Relaxed crystal structures

NaSbS2 (C2/m), relaxed in HSE06+D3:
{"group": "C2/m", "cell": {"a": 12.454, "b": 5.467, "c": 5.672, "beta": 116.34}, "sites": [["Na", "4i", 0.1255, 0, 0.3692], ["Sb", "4i", 0.3699, 0, 0.0984], ["S", "4i", 0.1343, 0, 0.8724], ["S", "4i", 0.3785, 0, 0.6808]]}

KSbS2 (C2/c), relaxed in HSE06+D3:
{"group": "C2/c", "cell": {"a": 8.768, "b": 8.584, "c": 6.792, "beta": 122.11}, "sites": [["K", "4e", 0, 0.134, 0.25], ["Sb", "4e", 0, 0.6007, 0.25], ["S", "8f", 0.2027, 0.4225, 0.2224]]}

CsSb2S4 (P-1), relaxed in HSE06+D3:
{"group": "P-1", "cell": {"a": 6.186, "b": 6.711, "c": 9.372, "alpha": 80.42, "beta": 87.59, "gamma": 74.57}, "sites": [["Cs", "2i", 0.1729, 0.17, 0.062], ["Sb", "2i", 0.1652, 0.1838, 0.542], ["Sb", "2i", 0.433, 0.5944, 0.671], ["S", "2i", 0.0897, 0.4806, 0.7096], ["S", "2i", 0.2108, 0.8459, 0.4018], ["S", "2i", 0.3211, 0.9268, 0.7625], ["S", "2i", 0.403, 0.5798, 0.0763]]}

Sb2AsS2 (C2/m), relaxed in HSE06+D3:
{"group": "C2/m", "cell": {"a": 10.499, "b": 3.914, "c": 12.257, "beta": 116.7}, "sites": [["Sb", "4i", 0.0542, 0, 0.3275], ["Sb", "4i", 0.1846, 0, 0.1018], ["As", "4i", 0.3909, 0, 0.51], ["S", "4i", 0.2065, 0, 0.7339], ["S", "4i", 0.4028, 0, 0.0798]]}

Sb2AsS2 (C2/m), relaxed in r2SCAN+rVV10:
{"group": "C2/m", "cell": {"a": 10.886, "b": 3.95, "c": 12.747, "beta": 116.44}, "sites": [["Sb", "4i", 0.0499, 0, 0.3301], ["Sb", "4i", 0.1909, 0, 0.1011], ["As", "4i", 0.3949, 0, 0.5116], ["S", "4i", 0.2036, 0, 0.7369], ["S", "4i", 0.3996, 0, 0.0747]]}

Rb2Sb4S7 (P-1), relaxed in HSE06+D3:
{"group": "P-1", "cell": {"a": 7.705, "b": 9.4, "c": 11.032, "alpha": 83.68, "beta": 84.34, "gamma": 69.71}, "sites": [["Rb", "2i", 0.1255, 0.2065, 0.454], ["Rb", "2i", 0.2323, 0.7948, 0.8768], ["Sb", "2i", -0.0154, 0.3048, 0.7662], ["Sb", "2i", 0.246, 0.3405, 0.035], ["Sb", "2i", 0.3632, 0.9134, 0.1675], ["Sb", "2i", 0.4539, 0.4803, 0.6626], ["S", "2i", 0.0362, 0.5534, 0.8387], ["S", "2i", 0.0698, 0.9485, 0.2837], ["S", "2i", 0.1433, 0.1516, 0.9469], ["S", "2i", 0.271, 0.5251, 0.4644], ["S", "2i", 0.3285, 0.6004, 0.1416], ["S", "2i", 0.3931, 0.153, 0.2127], ["S", "2i", 0.448, 0.2214, 0.6613]]}

CsSbS2 (P21/c), relaxed in HSE06+D3:
{"group": "P2_1/c", "cell": {"a": 7.339, "b": 9.723, "c": 7.058, "beta": 102.82}, "sites": [["Cs", "4e", 0.1549, 0.0659, 0.29], ["Sb", "4e", 0.4143, 0.6698, 0.3673], ["S", "4e", 0.1861, 0.7445, 0.5482], ["S", "4e", 0.3246, 0.0635, 0.7969]]}

K2Sb4S7 (C2/c), relaxed in HSE06+D3:
{"group": "C2/c", "cell": {"a": 9.784, "b": 7.794, "c": 17.355, "beta": 96.01}, "sites": [["K", "8f", 0.1605, 0.1145, 0.2064], ["Sb", "8f", 0.0024, 0.3797, 0.6174], ["Sb", "8f", 0.177, 0.0262, 0.4708], ["S", "4e", 0, 0.4877, 0.25], ["S", "8f", 0.0265, 0.2049, 0.0395], ["S", "8f", 0.1212, 0.1269, 0.8453], ["S", "8f", 0.2265, 0.2459, 0.6278]]}

CuSbS2 (Pnma), relaxed in HSE06+D3:
{"group": "Pnma", "cell": {"a": 5.935, "b": 3.736, "c": 14.216}, "sites": [["Cu", "4c", 0.2486, 0.25, 0.1725], ["Sb", "4c", 0.2779, 0.25, 0.9401], ["S", "4c", 0.1324, 0.25, 0.3248], ["S", "4c", 0.3768, 0.25, 0.5931]]}

LiSbS2 (R-3), relaxed in HSE06+D3:
{"group": "R-3", "cell": {"a": 13.608, "c": 8.909}, "sites": [["Li", "18f", 0.0154, 0.4285, 0.171], ["Sb", "18f", 0.0537, 0.8815, 0.8223], ["S", "18f", 0.0006, 0.5784, 0.339], ["S", "18f", 0.0495, 0.8709, 0.3257]]}
